Relaxed structures: F-43m ZnTe(110) on I-42d CuInSe2(110)

2 cells of ZnTe(110) on 1 of CuInSe2(110), with [1-1-2] along [1-11]; the film is strained by −4.6% and −4.9% in the plane and +3.9% along its normal. The learned potential PET-MAD placed the film on the substrate, for up to three pairs of terminations. DFT then relaxed up to 6 Å on each side of the interface, with the rest of the substrate held and the rest of the film rigid, and the same atoms of each slab alone.

The interface (11 Cu, 11 In, 22 Se, 18 Te and 18 Zn atoms), relaxed in r2SCAN+rVV10:
80
Lattice="7.1032 0 0 -2.3901 6.689 0 0 0 56" pbc="T T F"
Se 2.552 0.927 7.544
Se 4.715 4.078 7.711
Cu 2.667 3.074 8.432
In -1.908 6.515 8.415
Cu 3.309 0.126 9.653
Se 1.193 4.343 9.756
In 5.916 3.265 9.858
Se 5.732 0.689 9.988
Se 2.285 0.762 11.757
In 2.359 3.377 11.88
Cu 4.705 6.684 11.864
Se 4.801 4.273 12.014
Se 5.988 0.937 13.805
In 3.552 0 13.928
Cu -1.195 3.345 13.928
Se 1.099 4.08 14.052
Se 4.65 4.08 15.851
In 0 0 15.974
Cu 2.357 3.345 15.974
Se 2.436 0.937 16.098
Se 1.241 4.282 17.896
Cu 3.552 0 18.02
In -1.195 3.345 18.02
Se 5.845 0.735 18.143
Se 2.294 0.735 19.942
Cu 0 0 20.066
In 2.357 3.345 20.066
Se 4.793 4.282 20.189
Se 5.988 0.937 21.988
In 3.552 0 22.111
Cu -1.195 3.345 22.111
Se 1.099 4.08 22.235
Se 4.647 4.079 24.032
In 0.009 0 24.142
Cu 2.358 3.33 24.147
Se 2.441 0.928 24.284
Se 1.241 4.288 26.057
Cu 3.532 0.003 26.23
In -1.173 3.324 26.175
Se 5.832 0.727 26.295
Cu 0.056 0.072 28.178
Se 2.341 0.717 28.18
In 2.331 3.281 28.195
Se 4.736 4.339 28.29
Zn 3.423 0.207 30.286
Te 5.901 0.849 30.265
Zn 5.721 3.392 30.347
Te 1.053 4.289 30.449
Zn 6.912 0.158 32.542
Te 2.284 0.89 32.545
Zn 2.22 3.449 32.643
Te 4.646 4.264 32.562
Zn 3.389 0.141 34.788
Te 5.838 0.905 34.793
Zn 5.739 3.469 34.794
Te 1.078 4.261 34.816
Zn 6.942 0.128 37.021
Te 2.287 0.906 37.022
Zn 2.195 3.473 37.021
Te 4.644 4.25 37.022
Zn 3.391 0.128 39.258
Te 5.839 0.906 39.258
Zn 5.747 3.473 39.258
Te 1.092 4.25 39.258
Zn 6.942 0.128 41.494
Te 2.287 0.906 41.494
Zn 2.195 3.473 41.494
Te 4.644 4.25 41.494
Zn 3.412 0.114 43.684
Zn 5.768 3.459 43.684
Te 5.867 0.886 43.765
Te 1.12 4.231 43.765
Te 2.292 0.908 45.898
Te 4.649 4.253 45.898
Zn 6.924 0.147 46.084
Zn 2.177 3.491 46.084
Zn -0.933 3.183 47.645
Zn 1.424 6.528 47.645
Te 6.019 0.788 48.456
Te 1.273 4.133 48.456

The strained slab of F-43m ZnTe(110) alone (18 Te and 18 Zn atoms), relaxed in r2SCAN+rVV10:
36
Lattice="7.1032 0 0 -2.3901 6.689 0 0 0 32" pbc="T T F"
Te 6.015 0.782 6.805
Te 1.267 4.126 6.806
Zn -0.939 3.177 7.613
Zn 1.419 6.521 7.613
Zn 6.924 0.141 9.177
Zn 2.177 3.486 9.178
Te 2.29 0.903 9.36
Te 4.647 4.248 9.36
Te 5.866 0.887 11.494
Te 1.119 4.231 11.495
Zn 3.412 0.114 11.572
Zn 5.769 3.459 11.572
Zn 6.942 0.128 13.76
Te 2.287 0.906 13.76
Zn 2.195 3.473 13.76
Te 4.644 4.25 13.76
Zn 3.391 0.128 15.996
Te 5.839 0.906 15.997
Zn 5.747 3.473 15.996
Te 1.092 4.25 15.997
Zn 6.942 0.128 18.233
Te 2.287 0.906 18.233
Zn 2.195 3.473 18.233
Te 4.644 4.25 18.233
Zn 3.412 0.114 20.422
Zn 5.768 3.459 20.422
Te 5.867 0.886 20.504
Te 1.12 4.231 20.504
Te 2.292 0.908 22.636
Te 4.649 4.253 22.636
Zn 6.924 0.147 22.823
Zn 2.177 3.491 22.823
Zn -0.933 3.183 24.384
Zn 1.424 6.528 24.384
Te 6.019 0.788 25.195
Te 1.273 4.133 25.195
